Relaxed structures: PbSnO3/SrZrO3 on SrZr0.25Sn0.75O3(001)

Each layer is strained to the substrate's lattice, and an alloy is one ordered cell. In a superlattice, the layers' middles were held while the interfaces relaxed.

A superlattice of the two layers (O72Pb11Sn11Sr13Zr13), relaxed in r2SCAN:
120
Lattice="5.745 0 0 0 5.745 0 0 0 49.3315" pbc="T T T"
O 4.111 1.204 0.192
O 4.535 4.1 0.175
Pb 2.92 0.116 2.04
Pb 5.698 3.016 2.035
O 0.327 5.606 2.027
O 2.588 2.789 2.057
O 4.142 1.26 3.819
O 4.484 4.137 3.818
Sn 0.007 0.017 4.077
Sn 2.87 2.886 4.087
O 1.304 1.563 4.363
O 1.573 4.442 4.367
Pb 2.836 0.112 6.114
O 3.236 2.817 6.117
Pb 0.037 2.993 6.114
O 5.385 5.679 6.116
O 1.27 1.599 7.876
O 1.602 4.472 7.876
Sn 0 0 8.151
Sn 2.873 2.873 8.151
O 4.143 1.273 8.427
O 4.475 4.146 8.427
O 0.361 0.035 10.189
Pb 5.711 2.79 10.189
O 2.512 2.908 10.189
Pb 2.907 5.663 10.189
O 4.143 1.273 11.951
O 4.475 4.146 11.951
Sn 0 0 12.227
Sn 2.873 2.873 12.227
O 1.27 1.599 12.502
O 1.602 4.472 12.502
Pb 2.838 0.082 14.265
O 3.233 2.837 14.265
Pb 0.034 2.955 14.265
O 5.384 5.71 14.265
O 1.271 1.597 16.023
O 1.597 4.465 16.025
Sn 2.872 2.875 16.302
Sn 0.002 5.743 16.302
O 4.148 1.277 16.578
O 4.479 4.141 16.579
O 0.357 0.057 18.342
Pb 5.71 2.78 18.327
O 2.505 2.865 18.339
Pb 2.914 5.695 18.353
O 4.117 1.248 20.124
O 4.472 4.145 20.091
Sn 2.872 2.885 20.374
Sn 0.002 5.731 20.38
O 1.28 1.588 20.691
O 1.62 4.489 20.664
O 5.392 0.019 22.405
Sr 2.855 0.142 22.397
O 3.207 2.804 22.404
Pb 0.045 2.881 22.399
O 1.185 1.709 24.236
O 1.734 4.615 24.251
Zr 2.877 2.883 24.499
Zr 0.009 5.723 24.49
O 4.079 1.216 24.773
O 4.537 4.099 24.833
Sr 2.903 5.587 26.549
O 0.392 0.111 26.555
Sr 5.72 2.694 26.559
O 2.479 2.962 26.557
O 4.07 1.197 28.327
O 4.554 4.067 28.323
Zr 0 0.001 28.628
Zr 2.876 2.876 28.629
O 1.198 1.679 28.935
O 1.68 4.553 28.929
Sr 2.843 0.171 30.696
O 3.274 2.777 30.699
Sr 0.031 3.043 30.697
O 5.345 5.647 30.698
O 1.196 1.677 32.461
O 1.677 4.55 32.461
Zr 0 0 32.768
Zr 2.873 2.873 32.768
O 4.068 1.195 33.076
O 4.549 4.068 33.076
O 0.402 0.098 34.839
Sr 5.715 2.702 34.839
O 2.471 2.971 34.839
Sr 2.902 5.575 34.839
O 4.068 1.195 36.601
O 4.549 4.068 36.601
Zr 0 0 36.909
Zr 2.873 2.873 36.909
O 1.196 1.677 37.217
O 1.677 4.55 37.217
Sr 2.843 0.17 38.979
O 3.274 2.774 38.979
Sr 0.03 3.043 38.979
O 5.343 5.647 38.979
O 1.195 1.677 40.741
O 1.676 4.551 40.74
Zr 5.743 0 41.048
Zr 2.873 2.873 41.045
O 4.066 1.195 41.354
O 4.55 4.067 41.354
O 0.395 0.099 43.118
Sr 5.715 2.703 43.119
O 2.472 2.973 43.112
Sr 2.898 5.576 43.118
O 4.06 1.192 44.886
O 4.553 4.063 44.891
Zr 0.001 0 45.187
Zr 2.865 2.872 45.176
O 1.184 1.69 45.474
O 1.686 4.561 45.473
Sr 2.842 0.16 47.258
O 3.246 2.785 47.25
Sr 0.014 3.026 47.261
O 5.361 5.668 47.25
O 1.269 1.573 48.988
O 1.578 4.467 48.979
Sn 0.001 0.015 49.285
Zr 2.857 2.896 49.294
